Relaxed structures: Fm-3m TiN(100) on Fm-3m ZrN(100)

9 cells of TiN(100) on 8 of ZrN(100), with [01-1] along [001]; the film is strained by +2.0% and +2.0% in the plane and −0.6% along its normal. The learned potential PET-MAD placed the film on the substrate, for up to three pairs of terminations. DFT then relaxed up to 6 Å on each side of the interface, with the rest of the substrate held and the rest of the film rigid, and the same atoms of each slab alone.

The interface (102 N, 54 Ti and 48 Zr atoms), relaxed in r2SCAN+rVV10:
204
Lattice="6.4773 6.4773 0 -6.4773 6.4773 0 0 0 38.4" pbc="T T F"
N -3.234 3.24 6.813
N 0.004 3.24 6.813
N -6.473 6.478 6.813
N -3.234 6.478 6.813
N 0.004 6.478 6.813
N 3.243 6.478 6.813
N -3.234 9.717 6.813
N 0.004 9.717 6.813
Zr -1.618 1.62 7.016
Zr 1.621 1.62 7.016
Zr -4.856 4.858 7.016
Zr -1.618 4.858 7.016
Zr 1.621 4.858 7.016
Zr 4.86 4.858 7.016
Zr -1.618 8.097 7.016
Zr 1.621 8.097 7.016
N -1.617 1.619 9.168
Zr -0.001 3.237 9.201
Zr 3.238 3.237 9.201
N -4.856 4.857 9.168
N -1.617 4.857 9.168
N 1.621 4.857 9.168
Zr -3.239 6.476 9.201
Zr 0 6.476 9.201
Zr 3.238 6.476 9.201
Zr 6.477 6.476 9.201
N -4.856 8.096 9.168
N -1.617 8.096 9.168
N 1.621 8.096 9.168
Zr -0.001 9.715 9.201
Zr 3.238 9.715 9.201
N -1.617 11.335 9.168
N 0 0 11.477
Zr -1.619 1.619 11.477
Zr 1.619 1.619 11.477
N -3.239 3.239 11.477
N 0 3.239 11.477
N 3.239 3.239 11.477
Zr -4.858 4.858 11.477
Zr -1.619 4.858 11.477
Zr 1.619 4.858 11.477
Zr 4.858 4.858 11.477
N -3.239 6.477 11.477
N 0 6.477 11.477
N 3.239 6.477 11.477
Zr -1.619 8.097 11.477
Zr 1.619 8.097 11.477
N 0 9.716 11.477
Zr 0 0 13.768
N -1.619 1.619 13.768
N 1.619 1.619 13.768
Zr -3.239 3.239 13.768
Zr 0 3.239 13.768
Zr 3.239 3.239 13.768
N -4.858 4.858 13.768
N -1.619 4.858 13.768
N 1.619 4.858 13.768
N 4.858 4.858 13.768
Zr -3.239 6.477 13.768
Zr 0 6.477 13.768
Zr 3.239 6.477 13.768
N -1.619 8.097 13.768
N 1.619 8.097 13.768
Zr 0 9.716 13.768
Zr -1.55 1.619 16.045
Zr 1.619 4.789 16.044
Zr -4.858 4.927 16.043
Zr -1.689 8.097 16.043
Zr 1.62 8.096 16.016
Zr 1.618 1.62 16.111
N -3.234 3.244 16.109
Zr -1.619 4.857 16.059
Zr 4.857 4.859 16.059
N -0.005 6.472 16.109
N 3.243 6.473 16.11
N -0.005 9.721 16.108
N -0.006 3.245 16.161
N 3.245 3.244 16.162
N -3.233 6.471 16.162
N 6.471 6.471 16.161
N -1.62 1.619 18.282
N 1.619 1.619 18.262
N -4.858 4.859 18.285
N -1.62 4.858 18.264
N 1.619 4.858 18.283
N 4.857 4.859 18.264
Zr 0.035 6.515 18.276
Zr 3.202 6.513 18.279
N -1.621 8.096 18.286
Zr 0.036 9.679 18.274
Zr 3.201 9.681 18.278
N 1.62 8.096 18.431
Zr -0.033 3.272 18.532
Zr -3.205 6.444 18.523
Zr -3.204 9.749 18.526
Zr -0.033 12.92 18.53
N -0.487 3.732 20.884
N -2.724 5.97 20.887
N -2.724 10.21 20.886
N -0.487 12.448 20.885
N 1.635 5.94 21.015
N -0.515 8.089 21.012
Ti 1.631 8.091 21.038
N 3.783 8.089 21.015
N 1.635 10.239 21.013
N -4.844 8.09 21.115
Ti -0.557 1.612 21.166
Ti -2.655 3.801 21.18
Ti 1.633 3.804 21.165
Ti -4.844 5.897 21.163
Ti -0.554 5.901 21.18
Ti 3.822 5.901 21.179
Ti -2.65 8.09 21.162
Ti -0.555 10.278 21.181
N -0.532 1.612 23.133
N -2.686 3.769 23.13
N 1.634 3.778 23.132
N -4.843 5.923 23.131
N -0.523 5.932 23.13
N 3.791 5.932 23.13
Ti 1.635 5.985 23.15
Ti -4.842 8.089 23.145
N -2.677 8.09 23.131
Ti -0.472 8.089 23.15
N 1.633 8.09 23.094
Ti 3.738 8.089 23.15
N -0.523 10.247 23.131
Ti 1.635 10.195 23.15
Ti -0.509 3.755 23.151
Ti -2.702 5.948 23.151
Ti -2.702 10.232 23.151
Ti -0.508 12.425 23.151
Ti -0.522 1.612 25.212
Ti -2.679 3.777 25.203
N -0.526 3.773 25.235
Ti 1.634 3.768 25.212
Ti -4.843 5.934 25.212
N -2.683 5.929 25.234
Ti -0.53 5.925 25.203
N 1.634 5.929 25.238
Ti 3.799 5.925 25.203
N -4.843 8.089 25.241
Ti -2.687 8.089 25.211
N -0.527 8.09 25.237
Ti 1.635 8.089 25.209
N 3.795 8.09 25.238
N -2.683 10.25 25.235
Ti -0.53 10.254 25.203
N 1.634 10.25 25.237
N -0.526 12.406 25.235
N -0.523 1.612 27.293
N -2.683 3.771 27.293
Ti -0.526 3.771 27.319
N 1.636 3.771 27.293
N -4.842 5.93 27.293
Ti -2.685 5.931 27.319
N -0.523 5.93 27.293
Ti 1.633 5.931 27.319
N 3.795 5.93 27.293
Ti -4.844 8.09 27.319
N -2.682 8.089 27.293
Ti -0.526 8.09 27.319
N 1.636 8.089 27.293
Ti 3.792 8.09 27.319
Ti -2.685 10.249 27.319
N -0.523 10.248 27.293
Ti 1.633 10.249 27.319
Ti -0.526 12.408 27.319
Ti -0.525 1.61 29.387
Ti -2.684 3.769 29.387
N -0.524 3.769 29.407
Ti 1.634 3.769 29.387
Ti -4.843 5.929 29.387
N -2.683 5.928 29.407
Ti -0.525 5.929 29.387
N 1.636 5.928 29.407
Ti 3.793 5.929 29.387
N -4.842 8.087 29.407
Ti -2.684 8.088 29.387
N -0.524 8.087 29.407
Ti 1.634 8.088 29.387
N 3.795 8.087 29.407
N -2.683 10.246 29.407
Ti -0.525 10.247 29.387
N 1.636 10.246 29.407
N -0.524 12.406 29.407
Ti -0.523 3.768 31.368
Ti -2.682 5.928 31.368
Ti 1.636 5.928 31.368
Ti -4.841 8.087 31.368
Ti -0.523 8.087 31.368
Ti 3.795 8.087 31.368
Ti -2.682 10.246 31.368
Ti 1.636 10.246 31.368
Ti -0.523 12.405 31.368
N -0.522 1.612 31.53
N -2.681 3.771 31.53
N 1.637 3.771 31.53
N -4.84 5.93 31.53
N -0.522 5.93 31.53
N 3.796 5.93 31.53
N -2.681 8.089 31.53
N 1.637 8.089 31.53
N -0.522 10.248 31.53

The strained slab of Fm-3m TiN(100) alone (54 N and 54 Ti atoms), relaxed in r2SCAN+rVV10:
108
Lattice="6.4773 6.4773 0 -6.4773 6.4773 0 0 0 24" pbc="T T F"
N -0.525 3.774 6.755
N -2.684 5.933 6.755
N 1.634 5.933 6.755
N -4.843 8.092 6.755
N -0.525 8.092 6.755
N 3.793 8.092 6.755
N -2.684 10.251 6.755
N 1.634 10.251 6.755
N -0.525 12.41 6.755
Ti -0.525 1.615 6.909
Ti -2.684 3.774 6.91
Ti 1.634 3.774 6.91
Ti -4.843 5.933 6.91
Ti -0.525 5.933 6.91
Ti 3.793 5.933 6.91
Ti -2.684 8.092 6.91
Ti 1.634 8.092 6.909
Ti -0.525 10.251 6.91
N -0.525 1.615 8.858
N -2.684 3.774 8.858
Ti -0.525 3.773 8.918
N 1.634 3.774 8.858
N -4.843 5.933 8.858
Ti -2.684 5.934 8.918
N -0.525 5.933 8.858
Ti 1.634 5.934 8.918
N 3.793 5.933 8.858
Ti -4.843 8.092 8.918
N -2.684 8.092 8.858
Ti -0.524 8.092 8.918
N 1.634 8.092 8.858
Ti 3.793 8.092 8.917
Ti -2.684 10.251 8.918
N -0.525 10.252 8.858
Ti 1.634 10.251 8.918
Ti -0.524 12.411 8.918
Ti -0.524 1.615 10.954
Ti -2.684 3.774 10.954
N -0.525 3.774 10.989
Ti 1.635 3.774 10.954
Ti -4.843 5.933 10.954
N -2.684 5.933 10.989
Ti -0.525 5.933 10.954
N 1.634 5.933 10.989
Ti 3.794 5.933 10.954
N -4.843 8.092 10.989
Ti -2.684 8.092 10.954
N -0.525 8.092 10.989
Ti 1.635 8.092 10.954
N 3.793 8.092 10.989
N -2.684 10.252 10.989
Ti -0.525 10.251 10.954
N 1.634 10.252 10.989
N -0.525 12.411 10.989
N -0.523 1.615 13.037
N -2.682 3.774 13.037
N 1.636 3.774 13.037
N -4.841 5.933 13.037
N -0.523 5.933 13.037
N 3.795 5.933 13.037
N -2.682 8.092 13.037
N 1.636 8.092 13.037
N -0.523 10.251 13.037
Ti -0.526 3.774 13.063
Ti -2.685 5.934 13.063
Ti 1.633 5.934 13.063
Ti -4.844 8.093 13.063
Ti -0.526 8.093 13.063
Ti 3.792 8.093 13.063
Ti -2.685 10.252 13.063
Ti 1.633 10.252 13.063
Ti -0.526 12.411 13.063
Ti -0.525 1.613 15.131
Ti -2.684 3.772 15.131
Ti 1.635 3.772 15.131
Ti -4.843 5.932 15.131
Ti -0.525 5.932 15.131
Ti 3.794 5.932 15.131
Ti -2.684 8.091 15.131
Ti 1.634 8.091 15.131
Ti -0.525 10.25 15.131
N -0.523 3.772 15.151
N -2.682 5.931 15.151
N 1.636 5.931 15.151
N -4.842 8.09 15.151
N -0.523 8.09 15.151
N 3.795 8.09 15.151
N -2.683 10.249 15.151
N 1.636 10.249 15.151
N -0.523 12.409 15.151
Ti -0.522 3.771 17.112
Ti -2.682 5.931 17.112
Ti 1.637 5.931 17.112
Ti -4.841 8.09 17.112
Ti -0.523 8.09 17.112
Ti 3.796 8.09 17.112
Ti -2.682 10.249 17.112
Ti 1.637 10.249 17.112
Ti -0.522 12.408 17.112
N -0.522 1.615 17.274
N -2.681 3.774 17.274
N 1.637 3.774 17.274
N -4.84 5.933 17.274
N -0.522 5.933 17.274
N 3.797 5.933 17.274
N -2.681 8.092 17.274
N 1.637 8.092 17.274
N -0.522 10.251 17.274
